Relaxed structures: P63/mmc NiAs(10-10) on P42/mnm RuO2(100)

3 cells of NiAs(10-10) on 4 of RuO2(100), with [1-21-3] along [001]; the film is strained by +2.5% and +0.6% in the plane and −1.4% along its normal. The learned potential PET-MAD placed the film on the substrate, for up to three pairs of terminations. DFT then relaxed up to 6 Å on each side of the interface, with the rest of the substrate held and the rest of the film rigid, and the same atoms of each slab alone.

The interface (24 As, 24 Ni, 48 O and 24 Ru atoms), relaxed in r2SCAN+rVV10:
120
Lattice="6.2205 0 0 0 8.9371 0 0 0 38.4" pbc="T T F"
O 3.109 1.589 6.71
O 6.22 1.589 6.71
O 3.109 6.058 6.71
O 6.22 6.058 6.71
Ru 1.554 2.157 7.639
Ru 4.665 2.157 7.639
Ru 1.554 6.625 7.639
Ru 4.665 6.625 7.639
O 0.001 3.132 8.484
O 3.112 3.132 8.484
O 0.001 7.601 8.484
O 3.112 7.601 8.484
O 1.555 0.871 9.011
O 4.666 0.871 9.011
O 1.555 5.34 9.011
O 4.666 5.34 9.011
Ru 0 0.006 9.88
Ru 3.11 0.006 9.88
Ru 0 4.475 9.88
Ru 3.11 4.475 9.88
O 1.556 3.604 10.748
O 4.666 3.604 10.748
O 1.556 8.073 10.748
O 4.666 8.073 10.748
O 0.001 1.369 11.259
O 3.111 1.369 11.259
O 0.001 5.838 11.259
O 3.111 5.838 11.259
Ru 1.555 2.234 12.123
Ru 4.665 2.234 12.123
Ru 1.555 6.703 12.123
Ru 4.665 6.703 12.123
O 0 3.104 12.992
O 3.11 3.104 12.992
O 0 7.572 12.992
O 3.11 7.572 12.992
O 1.555 0.869 13.488
O 4.665 0.869 13.488
O 1.555 5.338 13.488
O 4.665 5.338 13.488
Ru 3.111 0.003 14.345
Ru 6.218 0.002 14.346
Ru 0.002 4.46 14.358
Ru 3.11 4.465 14.364
O 1.555 3.587 15.235
O 4.668 3.595 15.229
O 1.553 8.079 15.201
O 4.665 8.076 15.208
O 3.095 1.348 15.74
O 6.216 1.343 15.743
O 0.009 5.841 15.713
O 3.13 5.848 15.709
Ru 1.547 2.217 16.625
Ru 4.649 2.229 16.6
Ru 1.564 6.739 16.57
Ru 4.69 6.728 16.584
O 0.001 3.086 17.437
O 0.016 7.607 17.421
O 3.108 7.595 17.406
O 3.103 3.105 17.454
O 1.619 5.363 17.906
O 4.592 0.884 17.992
O 4.714 5.385 17.986
O 1.515 0.936 18.09
Ru 0.051 4.471 18.741
Ru 3.185 4.45 18.808
Ru 3.031 8.879 18.804
Ru 6.151 0.017 18.876
O 4.641 7.681 19.509
O 1.656 3.364 19.713
O 4.753 3.813 19.764
O 1.454 8.121 19.751
As 5.703 1.475 20.818
As 1.393 4.952 20.756
As 3.888 7.796 21.1
Ni 1.59 7.376 21.533
Ni 5.435 4.012 21.593
Ni 1.383 2.657 21.681
Ni 3.596 1.119 21.781
Ni 3.368 5.569 21.85
Ni 5.644 8.524 22.365
As 1.474 0.541 22.685
As 3.443 3.358 22.673
As 5.596 6.228 22.682
As 0.32 3.412 23.688
As 2.299 6.495 23.738
As 4.376 0.55 23.954
Ni 0.325 1.194 24.736
Ni 2.393 4.199 24.693
Ni 4.472 7.167 24.684
Ni 4.47 2.737 24.799
Ni 0.309 5.636 24.802
Ni 2.391 8.667 24.846
As 2.383 1.959 25.771
As 4.456 4.938 25.771
As 0.309 7.917 25.771
As 5.493 1.958 26.825
As 1.347 4.936 26.825
As 3.42 7.916 26.825
Ni 3.428 1.212 27.82
Ni 1.338 2.706 27.822
Ni 5.502 4.191 27.82
Ni 3.411 5.685 27.822
Ni 1.355 7.17 27.82
Ni 5.485 8.664 27.822
As 1.346 0.47 28.748
As 3.419 3.449 28.748
As 5.493 6.428 28.748
As 4.454 0.466 29.982
As 0.307 3.445 29.982
As 2.381 6.424 29.982
Ni 0.354 1.19 30.721
Ni 4.411 2.722 30.718
Ni 2.427 4.169 30.721
Ni 0.264 5.701 30.718
Ni 4.501 7.148 30.721
Ni 2.338 8.68 30.718
As 2.384 1.955 31.755
As 4.457 4.934 31.755
As 0.31 7.913 31.755

The strained slab of P63/mmc NiAs(10-10) alone (24 As and 24 Ni atoms), relaxed in r2SCAN+rVV10:
48
Lattice="6.2205 0 0 0 8.9371 0 0 0 24" pbc="T T F"
As 5.466 2.261 6.539
As 1.318 5.241 6.539
As 3.393 8.219 6.539
Ni 5.424 0.044 7.575
Ni 3.432 1.499 7.574
Ni 1.278 3.024 7.575
Ni 5.505 4.478 7.574
Ni 3.351 6.002 7.575
Ni 1.359 7.458 7.574
As 1.317 0.773 8.315
As 3.392 3.75 8.315
As 5.465 6.73 8.314
As 4.428 0.773 9.553
As 0.281 3.753 9.553
As 2.355 6.732 9.553
Ni 2.347 0.034 10.492
Ni 0.29 1.514 10.492
Ni 4.42 3.012 10.492
Ni 2.363 4.493 10.492
Ni 0.274 5.992 10.492
Ni 4.436 7.472 10.492
As 2.355 2.264 11.469
As 4.428 5.243 11.469
As 0.281 8.222 11.469
As 5.465 2.262 12.523
As 1.319 5.241 12.523
As 3.392 8.22 12.523
Ni 5.457 0.032 13.52
Ni 3.4 1.517 13.518
Ni 1.31 3.011 13.52
Ni 5.474 4.496 13.518
Ni 3.383 5.99 13.52
Ni 1.327 7.475 13.518
As 1.318 0.775 14.446
As 3.391 3.754 14.446
As 5.465 6.733 14.446
As 4.426 0.77 15.68
As 0.279 3.749 15.68
As 2.353 6.728 15.68
Ni 2.31 0.048 16.416
Ni 0.326 1.494 16.42
Ni 4.383 3.027 16.416
Ni 2.399 4.473 16.42
Ni 0.236 6.006 16.416
Ni 4.473 7.452 16.42
As 2.356 2.26 17.453
As 4.429 5.239 17.453
As 0.282 8.218 17.453
